Relaxed structures: P-3m1 Sb2Te(0001) on Pca21 Bi2MoO6(100)

11 cells of Sb2Te(0001) on 2 of Bi2MoO6(100), with [5-4-10] along [001]; the film is strained by +4.9% and −4.8% in the plane and +0.5% along its normal. The learned potential PET-MAD placed the film on the substrate, for up to three pairs of terminations. DFT then relaxed up to 6 Å on each side of the interface, with the rest of the substrate held and the rest of the film rigid, and the same atoms of each slab alone.

The interface (Bi56Mo28O168Sb66Te33), relaxed in r2SCAN+rVV10:
351
Lattice="10.9464 0 0 0 16.1837 0 0 0 51.2" pbc="T T F"
O 0.641 2.631 6.531
O 6.114 2.631 6.531
O 3.973 4.407 6.577
O 9.447 4.407 6.577
Mo 5.419 3.985 7.429
Mo 10.892 3.985 7.429
Bi 2.608 1.427 7.467
Bi 8.082 1.427 7.467
O 0.845 5.534 7.623
O 6.319 5.534 7.623
Bi 2.945 6.802 7.661
Bi 8.418 6.802 7.661
O 1.353 0.148 8.536
O 6.827 0.148 8.536
O 2.049 3.17 8.676
O 7.522 3.17 8.676
O 4.317 8.051 8.738
O 9.79 8.051 8.738
O 3.936 0.397 8.803
O 9.41 0.397 8.803
O 1.659 8 8.813
O 7.132 8 8.813
O 4.774 3.413 9.02
O 10.247 3.413 9.02
O 4.006 11.87 9.185
O 9.479 11.87 9.185
O 0.697 13.583 9.328
O 6.17 13.583 9.328
O 3.322 5.587 9.395
O 8.796 5.587 9.395
Bi 2.605 14.966 9.798
Bi 8.078 14.966 9.798
Bi 0.157 6.933 10.015
Bi 5.631 6.933 10.015
Mo 2.899 3.902 10.135
Mo 8.372 3.902 10.135
Bi 2.876 9.364 10.136
Bi 8.349 9.364 10.136
Mo 5.433 12.153 10.121
Mo 10.906 12.153 10.121
Bi 5.423 1.206 10.152
Bi 10.896 1.206 10.152
O 0.657 10.473 10.279
O 6.13 10.473 10.279
O 3.328 2.275 10.766
O 8.801 2.275 10.766
O 1.552 4.372 11.142
O 7.025 4.372 11.142
O 2 12.529 11.291
O 7.473 12.529 11.291
O 4.366 8.083 11.446
O 9.839 8.083 11.446
O 1.579 16.036 11.363
O 7.052 16.036 11.363
O 1.621 8.087 11.506
O 7.094 8.087 11.506
O 4.278 16.048 11.507
O 9.751 16.048 11.507
O 4.264 4.445 11.745
O 9.737 4.445 11.745
O 4.766 12.605 11.722
O 10.239 12.605 11.722
O 3.389 10.415 12.443
O 8.862 10.415 12.443
O 0.501 2.339 12.459
O 5.974 2.339 12.459
Bi 2.804 1.132 12.752
Bi 8.277 1.132 12.752
Bi 0.058 9.381 12.765
Bi 5.531 9.381 12.765
Mo 2.824 12.169 12.782
Mo 8.297 12.169 12.782
Mo 0.102 4.055 12.911
Mo 5.575 4.055 12.911
Bi 2.813 6.828 12.958
Bi 8.286 6.828 12.958
Bi 0.018 14.916 12.977
Bi 5.491 14.916 12.977
O 0.602 5.826 13.165
O 6.075 5.826 13.165
O 3.249 13.889 13.235
O 8.722 13.889 13.235
O 1.467 11.854 13.896
O 6.94 11.854 13.896
O 2.032 3.781 13.993
O 7.505 3.781 13.993
O 1.545 0.02 14.181
O 7.018 0.02 14.181
O 4.35 8.12 14.192
O 9.823 8.12 14.192
O 4.282 0.02 14.282
O 9.755 0.02 14.282
O 1.613 8.12 14.271
O 7.086 8.12 14.271
O 4.769 3.781 14.47
O 10.242 3.781 14.47
O 4.203 11.854 14.567
O 9.676 11.854 14.567
O 0.512 13.889 15.228
O 5.985 13.889 15.228
O 3.339 5.826 15.298
O 8.812 5.826 15.298
Bi 0.076 6.828 15.505
Bi 5.55 6.828 15.505
Bi 2.755 14.916 15.487
Bi 8.228 14.916 15.487
Mo 2.839 4.055 15.553
Mo 8.312 4.055 15.553
Mo 0.102 12.129 15.648
Mo 5.575 12.129 15.648
Bi 0.018 1.268 15.714
Bi 5.491 1.268 15.714
Bi 2.813 9.356 15.695
Bi 8.286 9.356 15.695
O 0.602 10.358 15.902
O 6.075 10.358 15.902
O 3.249 2.294 15.972
O 8.722 2.294 15.972
O 1.467 4.33 16.633
O 6.94 4.33 16.633
O 2.032 12.403 16.73
O 7.505 12.403 16.73
O 4.35 8.064 16.929
O 9.823 8.064 16.929
O 1.545 16.163 16.918
O 7.018 16.163 16.918
O 1.613 8.064 17.008
O 7.086 8.064 17.008
O 4.282 16.163 17.019
O 9.755 16.163 17.019
O 4.769 12.403 17.207
O 10.242 12.403 17.207
O 4.203 4.33 17.304
O 9.676 4.33 17.304
O 0.512 2.294 17.965
O 5.985 2.294 17.965
O 3.339 10.358 18.035
O 8.812 10.358 18.035
Bi 2.755 1.268 18.224
Bi 8.228 1.268 18.224
Bi 0.076 9.356 18.242
Bi 5.55 9.356 18.242
Mo 2.839 12.129 18.29
Mo 8.312 12.129 18.29
Mo 0.102 4.055 18.385
Mo 5.575 4.055 18.385
Bi 2.813 6.828 18.432
Bi 8.286 6.828 18.432
Bi 0.018 14.916 18.451
Bi 5.491 14.916 18.451
O 0.602 5.826 18.64
O 6.075 5.826 18.64
O 3.249 13.889 18.709
O 8.722 13.889 18.709
O 1.467 11.854 19.37
O 6.94 11.854 19.37
O 2.032 3.781 19.467
O 7.505 3.781 19.467
O 1.545 0.02 19.655
O 7.018 0.02 19.655
O 1.613 8.12 19.745
O 4.35 8.12 19.666
O 7.086 8.12 19.745
O 9.823 8.12 19.666
O 4.282 0.02 19.757
O 9.755 0.02 19.757
O 4.769 3.781 19.945
O 10.242 3.781 19.945
O 4.203 11.854 20.041
O 9.676 11.854 20.041
O 0.512 13.889 20.703
O 5.985 13.889 20.703
O 3.339 5.826 20.772
O 8.812 5.826 20.772
Mo 2.821 4.051 21.041
Mo 8.301 4.057 21.032
Bi 0.048 6.849 20.966
Bi 5.513 6.841 20.963
Bi 2.704 14.781 20.96
Bi 8.181 14.779 20.956
Bi 0.06 1.089 21.171
Bi 5.525 1.092 21.169
Bi 2.784 9.381 21.159
Bi 8.253 9.371 21.174
Mo 0.076 12.157 21.163
Mo 5.552 12.158 21.16
O 3.259 2.342 21.491
O 8.748 2.354 21.494
O 0.644 10.425 21.487
O 6.12 10.423 21.482
O 1.519 4.398 22.205
O 7.003 4.411 22.204
O 1.991 12.624 22.284
O 7.465 12.62 22.285
O 4.341 8.119 22.392
O 9.813 8.102 22.423
O 7.002 15.96 22.446
O 1.597 8.119 22.483
O 7.072 8.11 22.5
O 1.52 15.96 22.454
O 9.773 15.969 22.544
O 4.697 12.515 22.632
O 10.165 12.513 22.633
O 4.303 15.969 22.559
O 4.291 4.427 22.822
O 9.76 4.44 22.887
O 6.075 2.253 23.205
O 0.584 2.248 23.264
O 8.831 10.446 23.714
O 3.364 10.456 23.704
Bi 2.74 1.096 23.798
Bi 8.227 1.105 23.762
Bi 0.124 9.325 23.811
Bi 5.582 9.342 23.8
Mo 0.065 3.816 23.924
Mo 5.562 3.832 23.859
Bi 2.872 6.885 23.867
Bi 8.329 6.902 23.91
Mo 2.672 12.125 23.882
Mo 8.141 12.116 23.886
Bi 5.407 14.863 24.061
Bi 10.874 14.858 24.061
O 6.216 5.396 24.644
O 0.816 5.314 24.717
O 3.473 13.498 24.69
O 8.945 13.48 24.701
O 6.707 11.848 24.816
O 1.244 11.851 24.818
O 4.358 7.963 25.046
O 6.818 0.164 25.146
O 9.86 7.938 25.1
O 1.339 0.124 25.181
O 4.563 3.065 25.176
O 1.539 7.944 25.181
O 7.005 7.966 25.224
O 4.212 0.105 25.307
O 9.687 0.1 25.279
O 7.248 3.012 25.323
O 10.029 3.07 25.267
O 1.813 2.868 25.467
O 3.542 5.474 25.929
O 9.119 5.454 26.003
Bi 5.55 1.336 26.344
Bi 0.18 6.765 26.307
Bi 5.6 6.774 26.288
Bi 0.07 1.307 26.379
Mo 8.158 4.02 26.545
Mo 2.761 3.982 26.579
O 6.849 4.775 27.428
O 3.794 3.062 27.638
O 1.487 4.579 27.611
O 8.874 2.913 27.689
Sb 4.271 10.492 29.414
Sb 8.239 11.987 29.388
Sb 1.254 13.471 29.399
Sb 9.184 0.2 29.513
Sb 0.27 9.025 29.46
Sb 5.212 14.969 29.473
Sb 2.201 1.628 29.592
Sb 10.218 4.689 29.601
Sb 3.291 6.16 29.583
Sb 7.252 7.556 29.554
Sb 6.229 3.112 29.663
Sb 1.877 11.03 30.913
Sb 5.854 12.477 30.915
Sb 8.835 9.585 30.972
Sb 9.82 13.918 30.955
Sb 2.812 15.351 31.03
Sb 6.804 0.635 31.095
Sb 10.748 2.164 31.059
Sb 3.803 3.648 31.079
Sb 7.827 5.131 31.124
Sb 0.883 6.657 31.069
Sb 4.868 8.135 31.057
Sb 4.39 1.217 33.426
Sb 8.37 2.689 33.44
Sb 1.401 4.155 33.431
Sb 5.378 5.626 33.429
Sb 9.359 7.097 33.43
Sb 2.395 8.571 33.428
Sb 6.377 10.046 33.429
Sb 10.354 11.51 33.426
Sb 3.387 12.979 33.421
Sb 7.37 14.456 33.424
Sb 0.403 15.931 33.424
Sb 8.95 0.243 34.938
Sb 1.984 1.714 34.938
Sb 5.964 3.185 34.938
Sb 9.945 4.656 34.938
Sb 2.979 6.128 34.938
Sb 6.959 7.599 34.938
Sb 10.94 9.07 34.938
Sb 3.974 10.541 34.938
Sb 7.954 12.013 34.938
Sb 0.989 13.484 34.938
Sb 4.969 14.955 34.938
Te 6.747 0.719 37.526
Te 10.728 2.191 37.526
Te 3.762 3.662 37.526
Te 7.743 5.133 37.526
Te 0.777 6.604 37.526
Te 4.757 8.075 37.526
Te 8.738 9.547 37.526
Te 1.772 11.018 37.526
Te 5.752 12.489 37.526
Te 9.733 13.96 37.526
Te 2.767 15.432 37.526
Sb 4.38 1.219 39.213
Sb 8.36 2.69 39.213
Sb 1.394 4.161 39.213
Sb 5.375 5.633 39.213
Sb 9.355 7.104 39.213
Sb 2.389 8.575 39.213
Sb 6.37 10.046 39.213
Sb 10.35 11.518 39.213
Sb 3.384 12.989 39.213
Sb 7.365 14.46 39.213
Sb 0.399 15.931 39.213
Te 8.874 0.245 41.133
Te 1.908 1.716 41.133
Te 5.889 3.187 41.133
Te 9.869 4.659 41.133
Te 2.903 6.13 41.133
Te 6.884 7.601 41.133
Te 10.864 9.072 41.133
Te 3.898 10.543 41.133
Te 7.879 12.015 41.133
Te 0.913 13.486 41.133
Te 4.893 14.957 41.133
Sb 6.447 0.745 43.103
Sb 10.428 2.216 43.103
Sb 3.462 3.687 43.103
Sb 7.442 5.159 43.103
Sb 0.477 6.63 43.103
Sb 4.457 8.101 43.103
Sb 8.438 9.572 43.103
Sb 1.472 11.044 43.103
Sb 5.452 12.515 43.103
Sb 9.433 13.986 43.103
Sb 2.467 15.457 43.103
Te 4.04 1.248 44.769
Te 8.02 2.719 44.769
Te 1.054 4.191 44.769
Te 5.035 5.662 44.769
Te 9.015 7.133 44.769
Te 2.05 8.604 44.769
Te 6.03 10.076 44.769
Te 10.011 11.547 44.769
Te 3.045 13.018 44.769
Te 7.025 14.489 44.769
Te 0.059 15.961 44.769
